Relaxed structures from a DFT study of Cp adsorbed on Ir(111) precovered with 5.8 O per nm²

They can include metastable forms and reference structures, such as a clean host or a free molecule. Learned potentials proposed many of the starting structures, and made any amorphous part.

A slab (C5H5Ir96O6), relaxed in rev-vdW-DF2 with the first 64 atoms held:
112
Lattice="10.9144 0 0 -5.4572 9.4522 0 0 0 27.5" pbc="T T F"
Ir 1.364 0.788 6
Ir 4.093 0.788 6
Ir 6.822 0.788 6
Ir 9.55 0.788 6
Ir 0 3.151 6
Ir 2.729 3.151 6
Ir 5.457 3.151 6
Ir 8.186 3.151 6
Ir -1.364 5.514 6
Ir 1.364 5.514 6
Ir 4.093 5.514 6
Ir 6.822 5.514 6
Ir -2.729 7.877 6
Ir 0 7.877 6
Ir 2.729 7.877 6
Ir 5.457 7.877 6
Ir 0 0 8.228
Ir 2.729 0 8.228
Ir 5.457 0 8.228
Ir 8.186 0 8.228
Ir -1.364 2.363 8.228
Ir 1.364 2.363 8.228
Ir 4.093 2.363 8.228
Ir 6.822 2.363 8.228
Ir -2.729 4.726 8.228
Ir 0 4.726 8.228
Ir 2.729 4.726 8.228
Ir 5.457 4.726 8.228
Ir -4.093 7.089 8.228
Ir -1.364 7.089 8.228
Ir 1.364 7.089 8.228
Ir 4.093 7.089 8.228
Ir 0 1.575 10.456
Ir 2.729 1.575 10.456
Ir 5.457 1.575 10.456
Ir 8.186 1.575 10.456
Ir -1.364 3.938 10.456
Ir 1.364 3.938 10.456
Ir 4.093 3.938 10.456
Ir 6.822 3.938 10.456
Ir -2.729 6.301 10.456
Ir 0 6.301 10.456
Ir 2.729 6.301 10.456
Ir 5.457 6.301 10.456
Ir -4.093 8.665 10.456
Ir -1.364 8.665 10.456
Ir 1.364 8.665 10.456
Ir 4.093 8.665 10.456
Ir 1.364 0.788 12.684
Ir 4.093 0.788 12.684
Ir 6.822 0.788 12.684
Ir 9.55 0.788 12.684
Ir 0 3.151 12.684
Ir 2.729 3.151 12.684
Ir 5.457 3.151 12.684
Ir 8.186 3.151 12.684
Ir -1.364 5.514 12.684
Ir 1.364 5.514 12.684
Ir 4.093 5.514 12.684
Ir 6.822 5.514 12.684
Ir -2.729 7.877 12.684
Ir 0 7.877 12.684
Ir 2.729 7.877 12.684
Ir 5.457 7.877 12.684
Ir 2.728 0.003 14.866
Ir 8.189 0.011 14.879
Ir -1.359 2.363 14.919
Ir 1.38 2.379 14.914
Ir 4.086 2.374 14.919
Ir 6.83 2.362 14.916
Ir -2.725 4.722 14.933
Ir -0.017 4.711 14.896
Ir 2.73 4.736 14.902
Ir 5.478 4.712 14.891
Ir -1.343 7.095 14.911
Ir 1.376 7.085 14.898
Ir 4.083 7.084 14.9
Ir 6.81 7.094 14.915
Ir 0.005 9.435 14.915
Ir 5.457 9.435 14.913
Ir -2.721 6.329 17.037
Ir 0.02 1.557 17.056
Ir 5.462 1.562 17.052
Ir 8.196 1.586 17.1
Ir 1.336 3.935 17.114
Ir 4.139 3.936 17.111
Ir -0.005 6.276 17.103
Ir 5.481 6.273 17.096
Ir 1.388 8.7 17.118
Ir 4.088 8.705 17.11
Ir 2.741 1.661 17.216
Ir -1.359 3.935 17.245
Ir 6.836 3.939 17.248
Ir -4.149 8.627 17.219
Ir -1.29 8.631 17.224
Ir 2.738 6.305 17.278
O 1.312 0.827 18.468
O 4.17 0.833 18.469
O 1.251 5.445 18.485
O 4.22 5.449 18.482
O -2.721 7.803 18.472
O 2.742 8.026 18.483
C 8.201 2.118 19.178
C -1.532 3.024 19.279
C 7.019 3.023 19.279
C -1.969 4.385 19.317
C 7.454 4.384 19.319
H -0.566 2.684 19.652
H 6.053 2.681 19.653
H -1.389 5.205 19.74
H 6.874 5.204 19.742
H 8.201 1.192 19.765

A slab (C5H5Ir96O6), relaxed in rev-vdW-DF2 with the first 64 atoms held:
112
Lattice="10.9144 0 0 -5.4572 9.4522 0 0 0 27.5" pbc="T T F"
Ir 1.364 0.788 6
Ir 4.093 0.788 6
Ir 6.822 0.788 6
Ir 9.55 0.788 6
Ir 0 3.151 6
Ir 2.729 3.151 6
Ir 5.457 3.151 6
Ir 8.186 3.151 6
Ir -1.364 5.514 6
Ir 1.364 5.514 6
Ir 4.093 5.514 6
Ir 6.822 5.514 6
Ir -2.729 7.877 6
Ir 0 7.877 6
Ir 2.729 7.877 6
Ir 5.457 7.877 6
Ir 0 0 8.228
Ir 2.729 0 8.228
Ir 5.457 0 8.228
Ir 8.186 0 8.228
Ir -1.364 2.363 8.228
Ir 1.364 2.363 8.228
Ir 4.093 2.363 8.228
Ir 6.822 2.363 8.228
Ir -2.729 4.726 8.228
Ir 0 4.726 8.228
Ir 2.729 4.726 8.228
Ir 5.457 4.726 8.228
Ir -4.093 7.089 8.228
Ir -1.364 7.089 8.228
Ir 1.364 7.089 8.228
Ir 4.093 7.089 8.228
Ir 0 1.575 10.456
Ir 2.729 1.575 10.456
Ir 5.457 1.575 10.456
Ir 8.186 1.575 10.456
Ir -1.364 3.938 10.456
Ir 1.364 3.938 10.456
Ir 4.093 3.938 10.456
Ir 6.822 3.938 10.456
Ir -2.729 6.301 10.456
Ir 0 6.301 10.456
Ir 2.729 6.301 10.456
Ir 5.457 6.301 10.456
Ir -4.093 8.665 10.456
Ir -1.364 8.665 10.456
Ir 1.364 8.665 10.456
Ir 4.093 8.665 10.456
Ir 1.364 0.788 12.684
Ir 4.093 0.788 12.684
Ir 6.822 0.788 12.684
Ir 9.55 0.788 12.684
Ir 0 3.151 12.684
Ir 2.729 3.151 12.684
Ir 5.457 3.151 12.684
Ir 8.186 3.151 12.684
Ir -1.364 5.514 12.684
Ir 1.364 5.514 12.684
Ir 4.093 5.514 12.684
Ir 6.822 5.514 12.684
Ir -2.729 7.877 12.684
Ir 0 7.877 12.684
Ir 2.729 7.877 12.684
Ir 5.457 7.877 12.684
Ir 8.193 0.015 14.895
Ir 6.823 2.347 14.912
Ir -1.354 2.365 14.866
Ir 1.375 2.353 14.934
Ir 4.096 2.365 14.868
Ir -2.73 4.742 14.887
Ir -0.011 4.705 14.92
Ir 2.735 4.742 14.905
Ir 5.459 4.72 14.927
Ir -4.09 7.089 14.909
Ir -1.374 7.081 14.928
Ir 1.359 7.083 14.863
Ir 4.095 7.085 14.934
Ir -2.742 9.448 14.92
Ir 0.015 9.436 14.89
Ir 5.458 9.436 14.921
Ir 5.487 1.539 17.123
Ir 0.034 1.571 17.124
Ir 4.144 3.936 17.137
Ir 6.788 3.906 17.079
Ir -1.384 3.953 17.123
Ir -0.038 6.294 17.105
Ir 5.471 6.261 17.119
Ir -1.294 8.633 17.065
Ir 1.366 8.653 17.117
Ir 4.098 8.655 17.124
Ir 2.713 1.534 17.178
Ir 8.138 1.576 17.192
Ir 1.285 3.887 17.188
Ir -2.714 6.32 17.249
Ir 2.743 6.277 17.195
Ir -4.088 8.639 17.236
O 4.157 0.745 18.44
O 9.608 0.821 18.428
O 2.79 3.177 18.427
O 1.288 5.51 18.439
O 8.171 3.211 18.455
O 2.699 7.893 18.453
C 5.926 6.527 19.203
C 7.312 5.983 19.292
C -2.665 7.059 19.332
C 6.094 8.004 19.296
C -3.435 8.333 19.332
H 5.303 8.665 19.649
H 7.526 4.976 19.651
H -1.659 6.986 19.747
H -3.025 9.258 19.736
H 5.137 6.054 19.799

A slab (C5H5Ir96O6), relaxed in rev-vdW-DF2 with the first 64 atoms held:
112
Lattice="10.9144 0 0 -5.4572 9.4522 0 0 0 27.5" pbc="T T F"
Ir 1.364 0.788 6
Ir 4.093 0.788 6
Ir 6.822 0.788 6
Ir 9.55 0.788 6
Ir 0 3.151 6
Ir 2.729 3.151 6
Ir 5.457 3.151 6
Ir 8.186 3.151 6
Ir -1.364 5.514 6
Ir 1.364 5.514 6
Ir 4.093 5.514 6
Ir 6.822 5.514 6
Ir -2.729 7.877 6
Ir 0 7.877 6
Ir 2.729 7.877 6
Ir 5.457 7.877 6
Ir 0 0 8.228
Ir 2.729 0 8.228
Ir 5.457 0 8.228
Ir 8.186 0 8.228
Ir -1.364 2.363 8.228
Ir 1.364 2.363 8.228
Ir 4.093 2.363 8.228
Ir 6.822 2.363 8.228
Ir -2.729 4.726 8.228
Ir 0 4.726 8.228
Ir 2.729 4.726 8.228
Ir 5.457 4.726 8.228
Ir -4.093 7.089 8.228
Ir -1.364 7.089 8.228
Ir 1.364 7.089 8.228
Ir 4.093 7.089 8.228
Ir 0 1.575 10.456
Ir 2.729 1.575 10.456
Ir 5.457 1.575 10.456
Ir 8.186 1.575 10.456
Ir -1.364 3.938 10.456
Ir 1.364 3.938 10.456
Ir 4.093 3.938 10.456
Ir 6.822 3.938 10.456
Ir -2.729 6.301 10.456
Ir 0 6.301 10.456
Ir 2.729 6.301 10.456
Ir 5.457 6.301 10.456
Ir -4.093 8.665 10.456
Ir -1.364 8.665 10.456
Ir 1.364 8.665 10.456
Ir 4.093 8.665 10.456
Ir 1.364 0.788 12.684
Ir 4.093 0.788 12.684
Ir 6.822 0.788 12.684
Ir 9.55 0.788 12.684
Ir 0 3.151 12.684
Ir 2.729 3.151 12.684
Ir 5.457 3.151 12.684
Ir 8.186 3.151 12.684
Ir -1.364 5.514 12.684
Ir 1.364 5.514 12.684
Ir 4.093 5.514 12.684
Ir 6.822 5.514 12.684
Ir -2.729 7.877 12.684
Ir 0 7.877 12.684
Ir 2.729 7.877 12.684
Ir 5.457 7.877 12.684
Ir 0.006 0.001 14.869
Ir 5.455 0.004 14.867
Ir -1.365 2.377 14.891
Ir 1.36 2.358 14.94
Ir 4.098 2.363 14.867
Ir 6.826 2.354 14.925
Ir -2.727 4.723 14.91
Ir -0.004 4.719 14.939
Ir 2.734 4.719 14.864
Ir 5.462 4.719 14.926
Ir -4.08 7.077 14.889
Ir -1.367 7.076 14.941
Ir 1.362 7.086 14.859
Ir 4.086 7.087 14.918
Ir -2.729 9.441 14.941
Ir 2.727 9.435 14.912
Ir 8.151 1.535 17.074
Ir -0.018 1.574 17.127
Ir 5.492 1.579 17.137
Ir 4.126 3.947 17.133
Ir 6.791 3.905 17.111
Ir 0.01 6.287 17.115
Ir 2.749 6.295 17.122
Ir 5.42 6.265 17.076
Ir -4.089 8.629 17.129
Ir 1.378 8.667 17.132
Ir 2.662 1.523 17.195
Ir -1.391 3.925 17.249
Ir 1.33 3.889 17.182
Ir -2.739 6.265 17.243
Ir -1.412 8.635 17.179
Ir 4.022 8.611 17.198
O 4.141 0.819 18.431
O 9.54 0.814 18.439
O 2.791 3.164 18.432
O 1.421 5.523 18.427
O 5.485 7.837 18.435
O 0.041 7.902 18.428
C 7.225 4.148 19.198
C 8.602 3.585 19.29
C -1.362 4.648 19.338
C 7.41 5.624 19.289
C -2.113 5.932 19.335
H 8.8 2.574 19.645
H 6.625 6.294 19.639
H 6.429 3.685 19.792
H -0.357 4.565 19.752
H -1.694 6.849 19.75

A slab (C5H5Ir96O6), relaxed in rev-vdW-DF2 with the first 64 atoms held:
112
Lattice="10.9144 0 0 -5.4572 9.4522 0 0 0 27.5" pbc="T T F"
Ir 1.364 0.788 6
Ir 4.093 0.788 6
Ir 6.822 0.788 6
Ir 9.55 0.788 6
Ir 0 3.151 6
Ir 2.729 3.151 6
Ir 5.457 3.151 6
Ir 8.186 3.151 6
Ir -1.364 5.514 6
Ir 1.364 5.514 6
Ir 4.093 5.514 6
Ir 6.822 5.514 6
Ir -2.729 7.877 6
Ir 0 7.877 6
Ir 2.729 7.877 6
Ir 5.457 7.877 6
Ir 0 0 8.228
Ir 2.729 0 8.228
Ir 5.457 0 8.228
Ir 8.186 0 8.228
Ir -1.364 2.363 8.228
Ir 1.364 2.363 8.228
Ir 4.093 2.363 8.228
Ir 6.822 2.363 8.228
Ir -2.729 4.726 8.228
Ir 0 4.726 8.228
Ir 2.729 4.726 8.228
Ir 5.457 4.726 8.228
Ir -4.093 7.089 8.228
Ir -1.364 7.089 8.228
Ir 1.364 7.089 8.228
Ir 4.093 7.089 8.228
Ir 0 1.575 10.456
Ir 2.729 1.575 10.456
Ir 5.457 1.575 10.456
Ir 8.186 1.575 10.456
Ir -1.364 3.938 10.456
Ir 1.364 3.938 10.456
Ir 4.093 3.938 10.456
Ir 6.822 3.938 10.456
Ir -2.729 6.301 10.456
Ir 0 6.301 10.456
Ir 2.729 6.301 10.456
Ir 5.457 6.301 10.456
Ir -4.093 8.665 10.456
Ir -1.364 8.665 10.456
Ir 1.364 8.665 10.456
Ir 4.093 8.665 10.456
Ir 1.364 0.788 12.684
Ir 4.093 0.788 12.684
Ir 6.822 0.788 12.684
Ir 9.55 0.788 12.684
Ir 0 3.151 12.684
Ir 2.729 3.151 12.684
Ir 5.457 3.151 12.684
Ir 8.186 3.151 12.684
Ir -1.364 5.514 12.684
Ir 1.364 5.514 12.684
Ir 4.093 5.514 12.684
Ir 6.822 5.514 12.684
Ir -2.729 7.877 12.684
Ir 0 7.877 12.684
Ir 2.729 7.877 12.684
Ir 5.457 7.877 12.684
Ir 0.002 0.006 14.863
Ir 2.712 0.001 14.931
Ir 4.105 2.346 14.931
Ir -1.365 2.371 14.932
Ir 1.376 2.381 14.936
Ir 6.816 2.371 14.923
Ir 0 4.707 14.917
Ir 2.737 4.721 14.863
Ir 5.466 4.718 14.931
Ir 8.188 4.719 14.912
Ir -4.075 7.093 14.91
Ir -1.357 7.087 14.924
Ir 1.362 7.111 14.884
Ir 4.083 7.07 14.889
Ir -0.003 9.449 14.864
Ir 2.752 9.445 14.886
Ir 8.24 1.524 17.064
Ir -0.057 1.573 17.125
Ir 4.139 3.995 17.132
Ir -2.689 6.304 17.103
Ir 2.713 6.331 17.103
Ir 5.405 6.278 17.066
Ir 0.024 6.357 17.075
Ir -1.33 8.591 17.137
Ir 4.094 8.621 17.111
Ir 1.41 8.659 17.117
Ir 2.734 1.566 17.231
Ir 5.505 1.581 17.182
Ir -1.379 3.907 17.245
Ir 1.335 3.961 17.203
Ir 6.809 3.971 17.235
Ir -4.087 8.616 17.202
O 4.144 0.669 18.444
O 1.257 0.794 18.448
O 2.816 3.24 18.443
O 6.914 0.742 18.454
O 1.358 5.606 18.457
O 5.408 7.8 18.459
C -2.69 5.802 19.187
C -2.026 3.514 19.331
C 7.403 3.564 19.327
C -1.539 4.856 19.28
C 7.016 4.938 19.277
H -0.558 5.16 19.644
H 6.055 5.313 19.63
H 6.796 2.761 19.743
H -1.475 2.674 19.752
H -2.662 6.724 19.778

A slab (C5H5Ir96O6), relaxed in rev-vdW-DF2 with the first 64 atoms held:
112
Lattice="10.9144 0 0 -5.4572 9.4522 0 0 0 27.5" pbc="T T F"
Ir 1.364 0.788 6
Ir 4.093 0.788 6
Ir 6.822 0.788 6
Ir 9.55 0.788 6
Ir 0 3.151 6
Ir 2.729 3.151 6
Ir 5.457 3.151 6
Ir 8.186 3.151 6
Ir -1.364 5.514 6
Ir 1.364 5.514 6
Ir 4.093 5.514 6
Ir 6.822 5.514 6
Ir -2.729 7.877 6
Ir 0 7.877 6
Ir 2.729 7.877 6
Ir 5.457 7.877 6
Ir 0 0 8.228
Ir 2.729 0 8.228
Ir 5.457 0 8.228
Ir 8.186 0 8.228
Ir -1.364 2.363 8.228
Ir 1.364 2.363 8.228
Ir 4.093 2.363 8.228
Ir 6.822 2.363 8.228
Ir -2.729 4.726 8.228
Ir 0 4.726 8.228
Ir 2.729 4.726 8.228
Ir 5.457 4.726 8.228
Ir -4.093 7.089 8.228
Ir -1.364 7.089 8.228
Ir 1.364 7.089 8.228
Ir 4.093 7.089 8.228
Ir 0 1.575 10.456
Ir 2.729 1.575 10.456
Ir 5.457 1.575 10.456
Ir 8.186 1.575 10.456
Ir -1.364 3.938 10.456
Ir 1.364 3.938 10.456
Ir 4.093 3.938 10.456
Ir 6.822 3.938 10.456
Ir -2.729 6.301 10.456
Ir 0 6.301 10.456
Ir 2.729 6.301 10.456
Ir 5.457 6.301 10.456
Ir -4.093 8.665 10.456
Ir -1.364 8.665 10.456
Ir 1.364 8.665 10.456
Ir 4.093 8.665 10.456
Ir 1.364 0.788 12.684
Ir 4.093 0.788 12.684
Ir 6.822 0.788 12.684
Ir 9.55 0.788 12.684
Ir 0 3.151 12.684
Ir 2.729 3.151 12.684
Ir 5.457 3.151 12.684
Ir 8.186 3.151 12.684
Ir -1.364 5.514 12.684
Ir 1.364 5.514 12.684
Ir 4.093 5.514 12.684
Ir 6.822 5.514 12.684
Ir -2.729 7.877 12.684
Ir 0 7.877 12.684
Ir 2.729 7.877 12.684
Ir 5.457 7.877 12.684
Ir -0.003 0.017 14.89
Ir 5.468 0.004 14.869
Ir 8.193 0.001 14.934
Ir 1.363 2.354 14.944
Ir 4.099 2.358 14.866
Ir 6.827 2.352 14.934
Ir 9.552 2.353 14.909
Ir -2.716 4.712 14.881
Ir 0.006 4.72 14.933
Ir 2.726 4.724 14.86
Ir 5.451 4.723 14.917
Ir -4.087 7.091 14.869
Ir -1.362 7.084 14.94
Ir 1.365 7.095 14.868
Ir 4.094 7.073 14.916
Ir -2.732 9.45 14.941
Ir 5.482 1.584 17.128
Ir -1.373 3.915 17.107
Ir 1.37 3.921 17.124
Ir 4.111 3.933 17.123
Ir 6.786 3.906 17.066
Ir -2.726 6.269 17.122
Ir 2.738 6.297 17.135
Ir 4.061 8.619 17.069
Ir -4.111 8.663 17.123
Ir 1.393 8.661 17.118
Ir 2.69 1.527 17.194
Ir 5.4 6.239 17.209
Ir -0.055 6.273 17.196
Ir -1.433 8.61 17.197
Ir 8.158 1.548 17.256
Ir -0.026 1.569 17.254
O 4.149 0.795 18.436
O 2.778 3.161 18.432
O 1.389 5.528 18.435
O 6.878 5.459 18.447
O 0.045 7.906 18.436
O 5.453 7.892 18.439
C -1.381 3.418 19.189
C 10.246 1.146 19.343
C 8.759 1.162 19.338
C -0.212 2.495 19.297
C 8.342 2.531 19.285
H 7.378 2.889 19.647
H 0.76 2.821 19.666
H -0.101 0.31 19.751
H 8.168 0.356 19.775
H -1.373 4.345 19.775
